Relaxed structures from a DFT study of these cases:
- the reaction C3H9Si* + H2O → C3H10OSi + H* at a full inhibitor layer of (dimethylamino)trimethylsilane (bound by SiMe3(NMe2) + H* → SiC3H9* + C2H7N; 2.0 per nm²) on β-Si3N4(0001) with 6.0 OH and 6.0 NH per nm²
- H2O adsorbed on a full inhibitor layer of (dimethylamino)trimethylsilane (bound by SiMe3(NMe2) + H* → SiC3H9* + C2H7N; 2.0 per nm²) on β-Si3N4(0001) with 6.0 OH and 6.0 NH per nm²

They can include metastable forms and reference structures, such as a clean host or a free molecule. Learned potentials proposed many of the starting structures, and made any amorphous part.

A slab (C9H62N60O10Si48), relaxed in r2SCAN+rVV10 with the first 60 atoms held:
189
Lattice="13.1581 0 0 -6.5791 11.3953 0 0 0 27.5" pbc="T T F"
H 10.907 0.976 6
H 6.859 1.361 6
H 1.971 1.461 6
H 4.328 4.775 6
H 0.28 5.159 6
H 8.55 5.26 6
H -2.251 8.573 6
H 6.859 8.958 6
H 1.971 9.058 6
H 4.546 1.866 6.36
H -0.657 2.727 6.36
H 9.269 3.005 6.359
H -2.033 5.664 6.36
H 5.922 6.525 6.36
H 2.689 6.803 6.359
H 4.546 9.463 6.36
H -0.657 10.323 6.36
H -3.89 10.602 6.359
N 8.772 0 7.197
Si 10.487 0.212 7.197
Si 7.731 1.379 7.197
Si 1.52 2.207 7.197
N -0.203 2.392 7.197
N 4.609 2.426 7.197
N 8.752 2.779 7.197
N 2.193 3.798 7.197
Si 3.908 4.011 7.197
Si 1.152 5.177 7.197
Si 8.099 6.006 7.197
N -1.97 6.225 7.197
N 6.376 6.191 7.197
N 2.173 6.577 7.197
N -4.386 7.597 7.197
Si -2.672 7.809 7.197
Si 7.731 8.975 7.197
Si 1.52 9.804 7.197
N -0.203 9.989 7.197
N 4.609 10.023 7.197
N -4.406 10.375 7.197
N 4.386 0 8.649
N 10.985 1.02 8.649
N 1.97 1.372 8.649
N 6.783 1.406 8.649
Si 5.059 1.591 8.649
Si -1.152 2.42 8.649
Si 9.251 3.586 8.649
N -2.193 3.799 8.649
N 4.406 4.818 8.649
N 0.203 5.205 8.649
N 8.549 5.171 8.649
Si -1.52 5.389 8.649
Si 5.427 6.218 8.649
Si 2.672 7.384 8.649
N 4.386 7.597 8.649
N -2.173 8.617 8.649
N 1.97 8.969 8.649
N 6.782 9.003 8.649
Si 5.059 9.188 8.649
Si -1.152 10.017 8.649
Si -3.908 11.183 8.649
N 8.77 -0.001 10.118
Si 10.49 0.196 10.1
Si 7.738 1.387 10.095
Si 1.509 2.207 10.098
N -0.218 2.385 10.098
N 4.619 2.415 10.1
N 8.761 2.787 10.091
N 2.191 3.799 10.119
Si 3.91 4 10.099
Si 1.161 5.19 10.096
Si 8.086 6.01 10.093
N -1.964 6.21 10.1
N 6.359 6.192 10.098
N 2.185 6.59 10.096
N 8.769 7.599 10.122
Si -2.668 7.798 10.108
Si 7.738 8.991 10.102
Si 1.507 9.804 10.096
N -0.22 9.987 10.104
N 4.621 10.007 10.105
N -4.395 10.388 10.098
N 1.974 1.384 11.545
N 6.798 1.422 11.548
Si 9.25 3.602 11.543
N 0.218 5.225 11.544
N 8.548 5.178 11.533
N 1.979 8.987 11.541
N 10.975 0.995 11.557
Si 5.076 1.582 11.558
Si -1.163 2.394 11.558
N 10.965 3.787 11.644
N 4.398 4.802 11.554
Si -1.502 5.371 11.554
Si 5.419 6.201 11.563
Si 2.67 7.405 11.554
N -2.178 8.589 11.576
N 6.806 9.033 11.561
Si 5.084 9.184 11.573
Si -1.165 9.996 11.57
Si -3.906 11.198 11.56
N -2.191 11.394 11.636
N 4.389 7.597 11.666
N -0.146 2.402 12.916
N 8.767 2.719 12.943
N 6.44 6.196 12.919
N -0.156 9.98 12.94
Si 10.473 0.227 13.025
Si 7.731 1.345 13.006
Si 1.53 2.215 13.005
N 4.582 2.451 12.978
Si 3.896 4.028 13.018
Si 1.143 5.14 13.011
Si 8.117 6.006 12.998
N -2.012 6.21 12.971
N 2.172 6.525 12.954
Si -2.67 7.796 13.04
Si 7.743 8.945 13.028
Si 1.524 9.803 13.009
N 4.574 10.044 12.991
N -4.378 10.322 12.971
N 2.198 3.791 13.154
N -4.375 7.581 13.166
N 2.188 11.383 13.166
H 4.126 1.795 13.617
H 9.545 2.64 13.595
H -2.496 5.579 13.609
H 2.947 6.446 13.608
H 4.085 9.414 13.628
H -3.61 10.305 13.645
H -0.604 2.693 13.77
H 5.996 6.532 13.763
H -0.676 9.965 13.81
H 6.041 2.116 14.08
H 8.429 4.184 14.143
H 1.865 0.424 14.194
H -0.585 5.753 14.165
H 1.843 8.003 14.187
H 6.015 9.571 14.181
O 10.941 1.123 14.296
O 2.004 1.379 14.331
O 6.752 1.478 14.32
O 4.371 4.918 14.292
O 8.616 5.131 14.291
O 0.175 5.162 14.325
O 2.032 8.952 14.314
O 6.763 8.965 14.335
O -2.155 8.579 14.364
H 5.369 0.447 14.946
O 4.471 0.083 15.046
H 3.989 0.729 15.573
Si 10.908 1.135 15.961
Si 4.334 4.988 15.951
H -3.148 6.042 15.954
Si -2.221 8.359 16.02
H 8.515 1.816 16.101
H 6.801 5.197 16.143
H 1.945 5.686 16.062
H 6.035 6.786 16.147
H 3.03 7.089 16.125
H 0.213 1.357 16.183
H 3.247 2.783 16.188
H -0.559 2.943 16.167
H 9.591 3.223 16.161
H -1.382 6.002 16.162
H 3.277 10.292 16.154
H 5.021 2.645 16.34
H 0.225 8.577 16.295
H -4.658 8.695 16.257
H 5.04 10.178 16.307
C -2.297 6.538 16.427
C -0.66 1.914 16.529
C 9.466 2.187 16.491
C 5.934 5.755 16.504
C 2.895 6.055 16.458
H -3.803 10.226 16.47
C 4.147 3.25 16.601
H -0.566 10.129 16.597
C 4.164 10.779 16.57
C -0.652 9.052 16.743
C -3.765 9.158 16.685
H 2.812 6.084 17.548
H -2.422 6.433 17.509
H -0.627 1.952 17.621
H 9.393 2.209 17.582
H 5.983 5.787 17.595
H 4.06 3.242 17.69
H 4.074 10.758 17.659
H -0.62 8.854 17.818
H -3.814 9.032 17.77

A slab (C9H62N60O10Si48), relaxed in r2SCAN+rVV10 with the first 60 atoms held:
189
Lattice="13.1581 0 0 -6.5791 11.3953 0 0 0 27.5" pbc="T T F"
H 10.907 0.976 6
H 6.859 1.361 6
H 1.971 1.461 6
H 4.328 4.775 6
H 0.28 5.159 6
H 8.55 5.26 6
H -2.251 8.573 6
H 6.859 8.958 6
H 1.971 9.058 6
H 4.546 1.866 6.36
H -0.657 2.727 6.36
H 9.269 3.005 6.359
H -2.033 5.664 6.36
H 5.922 6.525 6.36
H 2.689 6.803 6.359
H 4.546 9.463 6.36
H -0.657 10.323 6.36
H -3.89 10.602 6.359
N 8.772 0 7.197
Si 10.487 0.212 7.197
Si 7.731 1.379 7.197
Si 1.52 2.207 7.197
N -0.203 2.392 7.197
N 4.609 2.426 7.197
N 8.752 2.779 7.197
N 2.193 3.798 7.197
Si 3.908 4.011 7.197
Si 1.152 5.177 7.197
Si 8.099 6.006 7.197
N -1.97 6.225 7.197
N 6.376 6.191 7.197
N 2.173 6.577 7.197
N -4.386 7.597 7.197
Si -2.672 7.809 7.197
Si 7.731 8.975 7.197
Si 1.52 9.804 7.197
N -0.203 9.989 7.197
N 4.609 10.023 7.197
N -4.406 10.375 7.197
N 4.386 0 8.649
N 10.985 1.02 8.649
N 1.97 1.372 8.649
N 6.783 1.406 8.649
Si 5.059 1.591 8.649
Si -1.152 2.42 8.649
Si 9.251 3.586 8.649
N -2.193 3.799 8.649
N 4.406 4.818 8.649
N 0.203 5.205 8.649
N 8.549 5.171 8.649
Si -1.52 5.389 8.649
Si 5.427 6.218 8.649
Si 2.672 7.384 8.649
N 4.386 7.597 8.649
N -2.173 8.617 8.649
N 1.97 8.969 8.649
N 6.782 9.003 8.649
Si 5.059 9.188 8.649
Si -1.152 10.017 8.649
Si -3.908 11.183 8.649
N 8.773 0.003 10.124
Si 10.492 0.204 10.11
Si 7.738 1.39 10.095
Si 1.511 2.21 10.097
N -0.22 2.384 10.106
N 4.615 2.413 10.1
N 8.772 2.784 10.095
N 2.19 3.802 10.108
Si 3.909 3.999 10.098
Si 1.159 5.189 10.094
Si 8.091 6.007 10.094
N -1.967 6.205 10.102
N 6.364 6.191 10.096
N 2.183 6.59 10.096
N -4.386 7.598 10.119
Si -2.666 7.796 10.103
Si 7.739 8.986 10.093
Si 1.507 9.808 10.095
N -0.22 9.99 10.1
N 4.615 10.009 10.104
N -4.399 10.388 10.097
N 1.986 1.393 11.538
N 6.793 1.423 11.539
N 4.403 4.805 11.546
N 0.216 5.227 11.541
N 8.565 5.174 11.53
N 1.976 8.984 11.538
N 6.788 8.998 11.537
N 10.991 0.99 11.581
Si 5.07 1.583 11.563
Si -1.141 2.389 11.585
Si 9.257 3.593 11.553
Si -1.503 5.379 11.565
Si 5.424 6.199 11.559
Si 2.666 7.401 11.554
N -2.172 8.594 11.556
Si 5.073 9.175 11.56
Si -1.165 10 11.566
Si -3.921 11.197 11.564
N -2.181 3.783 11.681
N 4.384 7.59 11.665
N -2.198 11.392 11.665
N 6.449 6.178 12.915
N -0.141 9.991 12.924
N -4.442 10.302 12.925
Si 7.714 1.331 13.004
Si 1.575 2.213 13.012
N -0.12 2.359 12.959
N 4.579 2.454 12.98
N 8.745 2.715 12.95
Si 3.904 4.037 13.012
Si 1.147 5.147 13.002
Si 8.128 5.998 12.995
N -1.999 6.242 12.981
N 2.164 6.539 12.962
Si -2.672 7.83 13.026
Si 7.731 8.912 12.989
Si 1.535 9.806 13.003
N 4.578 10.027 13.003
Si 10.479 0.224 13.051
N 2.206 3.811 13.109
N -4.371 7.572 13.15
N 2.2 11.384 13.162
H 4.084 1.833 13.622
H 9.511 2.654 13.616
H -2.494 5.617 13.618
H 2.946 6.441 13.607
H 4.025 9.404 13.596
H -3.856 10.474 13.733
H -0.537 2.814 13.764
H 5.991 6.444 13.776
H -0.595 10.309 13.771
H 5.9 9.391 14.041
H 5.968 1.944 14.13
H 8.421 4.202 14.175
H -0.583 5.739 14.167
H 1.869 8.01 14.18
O 6.717 1.338 14.296
O 2.188 1.445 14.31
O 4.369 4.927 14.288
O 0.169 5.134 14.311
O 8.637 5.145 14.3
O -2.187 8.68 14.315
O 6.725 8.914 14.295
O 2.063 8.959 14.305
O 10.95 1.067 14.371
H 1.59 0.802 14.776
H 12.847 0.27 14.919
H 7.063 10.398 15.247
O -6.169 11.343 15.481
H 8.186 1.853 15.891
Si 10.649 1.325 16.008
H 9.173 3.331 15.988
Si 4.371 4.923 15.953
Si -2.14 8.627 15.973
H 3.566 2.591 16.132
H -1.086 3.343 16.079
H 1.927 5.349 16.144
H 6.808 5.372 16.128
H -2.751 6.23 16.119
H 5.894 6.882 16.115
H 0.249 9.281 16.107
H 2.846 6.863 16.2
H -0.794 10.705 16.156
C 9.089 2.292 16.314
H 5.331 2.66 16.292
H -0.992 6.433 16.263
H -4.596 8.768 16.275
H -3.863 10.384 16.302
H 3.114 10.481 16.36
C 2.839 5.817 16.523
C 5.893 5.852 16.484
C -1.959 6.86 16.537
C -0.694 9.67 16.499
H -0.138 1.937 16.593
C -1.123 2.4 16.635
C 4.396 3.163 16.555
C -3.732 9.345 16.617
H 4.851 10.472 16.721
C 3.931 11.05 16.815
H 8.961 2.322 17.402
H 4.304 3.129 17.643
H 2.784 5.822 17.615
H 5.945 5.901 17.575
H -2.042 6.803 17.625
H -0.616 9.698 17.59
H -1.324 2.662 17.678
H -3.745 9.342 17.71
H 3.709 11.153 17.88

A slab (C9H60N60O9Si48), relaxed in r2SCAN+rVV10 with the first 60 atoms held:
186
Lattice="13.1581 0 0 -6.5791 11.3953 0 0 0 27.5" pbc="T T F"
H 10.907 0.976 6
H 6.859 1.361 6
H 1.971 1.461 6
H 4.328 4.775 6
H 0.28 5.159 6
H 8.55 5.26 6
H -2.251 8.573 6
H 6.859 8.958 6
H 1.971 9.058 6
H 4.546 1.866 6.36
H -0.657 2.727 6.36
H 9.269 3.005 6.359
H -2.033 5.664 6.36
H 5.922 6.525 6.36
H 2.689 6.803 6.359
H 4.546 9.463 6.36
H -0.657 10.323 6.36
H -3.89 10.602 6.359
N 8.772 0 7.197
Si 10.487 0.212 7.197
Si 7.731 1.379 7.197
Si 1.52 2.207 7.197
N -0.203 2.392 7.197
N 4.609 2.426 7.197
N 8.752 2.779 7.197
N 2.193 3.798 7.197
Si 3.908 4.011 7.197
Si 1.152 5.177 7.197
Si 8.099 6.006 7.197
N -1.97 6.225 7.197
N 6.376 6.191 7.197
N 2.173 6.577 7.197
N -4.386 7.597 7.197
Si -2.672 7.809 7.197
Si 7.731 8.975 7.197
Si 1.52 9.804 7.197
N -0.203 9.989 7.197
N 4.609 10.023 7.197
N -4.406 10.375 7.197
N 4.386 0 8.649
N 10.985 1.02 8.649
N 1.97 1.372 8.649
N 6.783 1.406 8.649
Si 5.059 1.591 8.649
Si -1.152 2.42 8.649
Si 9.251 3.586 8.649
N -2.193 3.799 8.649
N 4.406 4.818 8.649
N 0.203 5.205 8.649
N 8.549 5.171 8.649
Si -1.52 5.389 8.649
Si 5.427 6.218 8.649
Si 2.672 7.384 8.649
N 4.386 7.597 8.649
N -2.173 8.617 8.649
N 1.97 8.969 8.649
N 6.782 9.003 8.649
Si 5.059 9.188 8.649
Si -1.152 10.017 8.649
Si -3.908 11.183 8.649
N 8.77 0.001 10.119
Si 10.49 0.2 10.101
Si 7.738 1.391 10.098
Si 1.508 2.209 10.095
N -0.219 2.392 10.098
N 4.617 2.411 10.103
N 8.764 2.789 10.095
N 2.191 3.8 10.12
Si 3.911 3.999 10.101
Si 1.158 5.189 10.098
Si 8.087 6.008 10.095
N -1.963 6.209 10.103
N 6.36 6.19 10.099
N 2.185 6.588 10.096
N 8.77 7.598 10.12
Si -2.668 7.797 10.101
Si 7.738 8.988 10.098
Si 1.508 9.806 10.095
N -0.219 9.989 10.099
N 4.617 10.008 10.103
N -4.394 10.386 10.096
N 1.977 1.383 11.536
N 6.797 1.427 11.549
N 0.218 5.226 11.549
N 8.556 5.181 11.536
N 1.977 8.98 11.536
N 6.798 9.024 11.55
N 10.981 1.001 11.555
Si 5.078 1.584 11.568
Si -1.157 2.4 11.565
Si 9.249 3.6 11.555
N 4.401 4.8 11.555
Si -1.502 5.382 11.567
Si 5.422 6.199 11.565
Si 2.67 7.399 11.555
N -2.178 8.598 11.556
Si 5.078 9.181 11.568
Si -1.157 9.997 11.565
Si -3.909 11.197 11.554
N -2.191 3.794 11.666
N 4.388 7.593 11.666
N -2.191 11.391 11.666
N -0.133 2.392 12.922
N 6.445 6.191 12.922
N -0.133 9.988 12.922
Si 10.483 0.232 13.023
Si 7.724 1.339 13.016
Si 1.546 2.211 13
N 4.58 2.449 12.986
N 8.752 2.724 12.957
Si 3.903 4.03 13.023
Si 1.145 5.138 13.016
Si 8.124 6.009 13
N -2 6.245 12.987
N 2.173 6.523 12.957
Si -2.676 7.828 13.023
Si 7.725 8.936 13.016
Si 1.546 9.808 13.001
N 4.581 10.045 12.987
N -4.406 10.321 12.957
N 2.203 3.791 13.155
N -4.376 7.588 13.156
N 2.203 11.387 13.155
H 4.087 1.823 13.624
H 9.529 2.643 13.61
H -2.496 5.62 13.623
H 2.95 6.442 13.61
H 4.086 9.42 13.625
H -3.63 10.243 13.611
H -0.584 2.708 13.771
H 5.993 6.499 13.772
H -0.587 10.292 13.774
H 1.865 0.415 14.187
H 6.004 1.96 14.18
H 8.442 4.21 14.181
H -0.578 5.762 14.173
H 1.864 8.011 14.183
H 6.004 9.561 14.178
O 10.953 1.124 14.294
O 2.067 1.362 14.303
O 6.754 1.356 14.33
O 4.374 4.922 14.294
O 0.171 5.157 14.328
O 8.642 5.157 14.302
O -2.203 8.718 14.296
O 2.066 8.957 14.303
O 6.754 8.956 14.331
Si 10.932 1.134 15.958
Si 4.359 4.922 15.959
Si -2.239 8.726 15.96
H 8.526 1.758 16.104
H 3.442 2.626 16.137
H -0.57 2.976 16.144
H 1.933 5.451 16.133
H 5.953 6.818 16.145
H -4.628 9.413 16.099
H -3.549 10.82 16.139
H 0.236 1.407 16.163
H 9.568 3.191 16.179
H 6.811 5.276 16.153
H -3.322 6.505 16.162
H 2.916 6.924 16.187
H 0.227 8.921 16.183
H 3.355 10.268 16.151
H -0.528 10.515 16.175
H 5.21 2.614 16.295
H -1.56 6.363 16.295
H 5.12 10.194 16.303
C -0.647 1.947 16.511
C 9.467 2.149 16.499
C 5.912 5.785 16.508
C 2.862 5.881 16.514
C -0.641 9.485 16.531
C -3.677 9.789 16.483
C 4.299 3.16 16.558
C -2.423 6.976 16.568
C 4.231 10.774 16.567
H -0.605 1.992 17.602
H 9.392 2.159 17.59
H 4.206 3.127 17.647
H 5.959 5.826 17.599
H 2.802 5.893 17.606
H -0.605 9.515 17.623
H -3.749 9.826 17.574
H -2.5 6.956 17.659
H 4.141 10.75 17.656

A slab (C6H52N60O9Si47), relaxed in r2SCAN+rVV10 with the first 60 atoms held:
174
Lattice="13.1581 0 0 -6.5791 11.3953 0 0 0 27.5" pbc="T T F"
H 10.907 0.976 6
H 6.859 1.361 6
H 1.971 1.461 6
H 4.328 4.775 6
H 0.28 5.159 6
H 8.55 5.26 6
H -2.251 8.573 6
H 6.859 8.958 6
H 1.971 9.058 6
H 4.546 1.866 6.36
H -0.657 2.727 6.36
H 9.269 3.005 6.359
H -2.033 5.664 6.36
H 5.922 6.525 6.36
H 2.689 6.803 6.359
H 4.546 9.463 6.36
H -0.657 10.323 6.36
H -3.89 10.602 6.359
N 8.772 0 7.197
Si 10.487 0.212 7.197
Si 7.731 1.379 7.197
Si 1.52 2.207 7.197
N -0.203 2.392 7.197
N 4.609 2.426 7.197
N 8.752 2.779 7.197
N 2.193 3.798 7.197
Si 3.908 4.011 7.197
Si 1.152 5.177 7.197
Si 8.099 6.006 7.197
N -1.97 6.225 7.197
N 6.376 6.191 7.197
N 2.173 6.577 7.197
N -4.386 7.597 7.197
Si -2.672 7.809 7.197
Si 7.731 8.975 7.197
Si 1.52 9.804 7.197
N -0.203 9.989 7.197
N 4.609 10.023 7.197
N -4.406 10.375 7.197
N 4.386 0 8.649
N 10.985 1.02 8.649
N 1.97 1.372 8.649
N 6.783 1.406 8.649
Si 5.059 1.591 8.649
Si -1.152 2.42 8.649
Si 9.251 3.586 8.649
N -2.193 3.799 8.649
N 4.406 4.818 8.649
N 0.203 5.205 8.649
N 8.549 5.171 8.649
Si -1.52 5.389 8.649
Si 5.427 6.218 8.649
Si 2.672 7.384 8.649
N 4.386 7.597 8.649
N -2.173 8.617 8.649
N 1.97 8.969 8.649
N 6.782 9.003 8.649
Si 5.059 9.188 8.649
Si -1.152 10.017 8.649
Si -3.908 11.183 8.649
Si 10.49 0.198 10.101
Si 7.739 1.39 10.095
Si 1.509 2.209 10.095
N -0.219 2.387 10.099
N 4.617 2.415 10.101
N 8.764 2.79 10.096
N 2.191 3.8 10.116
Si 3.91 4.002 10.101
Si 1.159 5.188 10.098
Si 8.088 6.01 10.096
N -1.963 6.206 10.101
N 6.361 6.193 10.099
N 2.184 6.589 10.097
N -4.385 7.6 10.12
Si -2.664 7.794 10.099
Si 7.738 8.989 10.101
Si 1.504 9.805 10.096
N -0.221 9.995 10.099
N 4.614 10.005 10.104
N -4.391 10.387 10.098
N 2.19 11.394 10.119
N 1.98 1.384 11.535
N 6.797 1.428 11.546
N 0.219 5.221 11.547
N 8.556 5.185 11.537
N 1.942 8.969 11.548
N 10.974 0.999 11.556
Si 5.076 1.594 11.565
Si -1.157 2.394 11.566
Si 9.25 3.606 11.553
N 4.401 4.804 11.554
Si -1.501 5.377 11.564
Si 5.423 6.203 11.567
Si 2.665 7.396 11.56
N -2.158 8.591 11.55
N 6.799 9.028 11.554
Si 5.079 9.182 11.57
Si -1.164 10.003 11.561
Si -3.909 11.199 11.56
N 4.391 0.003 11.667
N 10.969 3.788 11.662
N 4.383 7.596 11.667
N -0.133 2.38 12.923
N 6.449 6.198 12.921
Si 10.472 0.229 13.022
Si 7.73 1.356 13.006
Si 1.547 2.21 13.002
N 4.581 2.455 12.986
N 8.753 2.733 12.959
Si 3.901 4.036 13.023
Si 1.141 5.134 13.017
Si 8.129 6.016 13.005
N -2.001 6.239 12.973
N 2.165 6.523 12.963
Si -2.677 7.818 13.02
Si 7.729 8.944 13.025
Si 1.532 9.809 13.009
N -0.169 10.016 12.969
N 4.568 10.044 12.984
N -4.396 10.324 12.963
N 2.202 3.79 13.147
N 2.188 11.388 13.149
N -4.371 7.597 13.157
H 4.081 1.831 13.621
H 9.528 2.653 13.615
H -2.473 5.618 13.63
H 2.941 6.44 13.617
H 4.093 9.416 13.632
H -3.622 10.23 13.62
H -0.472 10.733 13.627
H -0.586 2.684 13.775
H 5.997 6.501 13.774
H 1.886 0.422 14.202
H 5.993 1.952 14.17
H 8.437 4.224 14.197
H -0.558 5.76 14.231
H 1.858 8.012 14.203
H -1.295 8.996 14.236
H 6.014 9.574 14.196
O 10.936 1.122 14.294
O 6.737 1.335 14.306
O 2.077 1.371 14.305
O 4.37 4.932 14.29
O 0.178 5.133 14.334
O 8.649 5.167 14.306
O -2.21 8.683 14.324
O 2.045 8.962 14.313
O 6.759 8.964 14.336
Si 10.929 1.117 15.961
Si 4.364 4.941 15.958
H 0.22 1.494 16.139
H 8.499 1.618 16.14
H 3.436 2.651 16.148
H -0.652 3.028 16.142
H 6.819 5.289 16.142
H 1.94 5.483 16.136
H 5.968 6.832 16.129
H 3.455 10.207 16.132
H 9.464 3.103 16.196
H 2.932 6.952 16.182
H 5.203 2.629 16.297
H 5.223 10.21 16.292
C -0.681 1.994 16.501
C 9.424 2.058 16.52
C 5.921 5.801 16.494
C 2.874 5.909 16.511
C 4.298 3.183 16.561
C 4.308 10.748 16.553
H -0.626 2.032 17.592
H 9.364 2.067 17.611
H 5.971 5.847 17.586
H 2.817 5.927 17.603
H 4.214 10.712 17.641
H 4.211 3.155 17.65
